Relaxed point defects in EuLa2ZnO5 (I4/mcm)

Each is one defect in a periodic cell, named by the atoms that it adds and removes. Nearby atoms may have rearranged, and its site needn't be the most stable one. Unless it was free, the lattice is the bulk crystal's, which may come from another functional.

One Zn vacancy (Eu10La20O50Zn9, net moment 68 μB), relaxed in r2SCAN:
89
Lattice="0 0 11.3612 -10.2448 -3.4149 -5.6806 3.4149 -10.2448 5.6806" pbc="T T T"
Zn -6.878 -3.41 -2.882
O -8.069 -9.44 -1.607
O -9.276 -5.885 -1.536
O -5.798 -4.259 -1.518
O -6.8 -6.835 -0.32
La -5.697 -9.064 -0.051
La -8.043 -4.582 -0.096
La -4.634 -5.639 -0.01
O -3.415 -3.415 0
La -5.639 -2.196 0.01
La -2.196 -1.191 -0.01
O -5.859 -11.382 1.477
O -7.801 -9.107 1.477
O -2.571 -5.798 1.518
O -9.293 -5.647 1.545
O -5.626 -4.258 1.556
O -1.204 -2.571 1.556
O -4.578 -7.904 1.672
Eu -3.415 -3.415 2.64
Eu -4.029 -10.323 2.699
Eu -10.145 -3.504 2.689
Zn -6.805 -3.406 2.807
Zn -0.025 -3.424 2.807
Zn -3.42 -6.878 2.882
Eu -6.908 -13.046 2.981
Eu -6.751 -7.444 2.981
Eu -0.089 -6.93 2.991
O -4.489 -12.496 4.008
O -0.939 -4.655 4.036
O -5.891 -2.174 4.036
O -0.844 -11.449 4.125
O -2.232 -7.782 4.136
O -7.799 -4.36 4.145
O -5.692 -9.274 4.203
O 0.8 -9.07 4.185
O -4.343 -5.867 4.221
O -2.487 -0.963 4.221
O -6.812 -13.626 5.444
O -6.848 -6.864 5.444
La 2.282 -8.011 5.63
La -9.032 -5.663 5.584
La -5.637 -4.616 5.628
La 1.171 -4.58 5.591
La -1.193 -2.214 5.628
La -5.649 -11.378 5.732
La -8.011 -9.112 5.732
La -2.214 -5.637 5.733
O -3.415 -3.415 5.681
La -1.167 -9.032 5.777
La -4.58 -8 5.77
O 0.034 -6.848 5.917
O -3.42 -10.275 6.001
O -0.963 -4.343 7.14
O -5.867 -2.487 7.14
O -4.59 -12.86 7.176
O -0.844 -11.277 7.199
O -2.47 -7.799 7.217
O -7.782 -4.598 7.225
O -6.025 -9.006 7.288
O -4.655 -5.891 7.325
O -2.174 -0.939 7.325
O 1.164 -9.171 7.353
Eu 0.614 -6.751 8.38
Eu -6.93 -6.741 8.37
Zn -6.83 -10.245 8.521
Zn 0.048 -3.42 8.479
Zn 0.005 -10.197 8.563
Zn -3.424 -6.805 8.554
Eu -3.326 -10.145 8.672
Eu -3.415 -3.415 8.721
O 1.074 -4.578 9.689
O -5.591 -11.05 9.754
O -1.183 -9.293 9.816
O -2.571 -5.626 9.805
O -1.032 -2.571 9.843
O -4.215 -8.005 9.865
O 2.277 -7.801 9.884
La -4.585 -12.495 11.271
La -1.201 -11.438 11.414
La -1.191 -4.634 11.372
La 1.165 -9.074 11.451
La -2.248 -8.043 11.457
O -3.449 -10.227 11.598
O 0.005 -6.8 11.681
O -0.945 -9.276 12.897
O 1.175 -4.215 12.857
O 2.61 -8.069 12.968
Zn 0.009 -10.27 14.235
O 3.385 -10.24 16.722
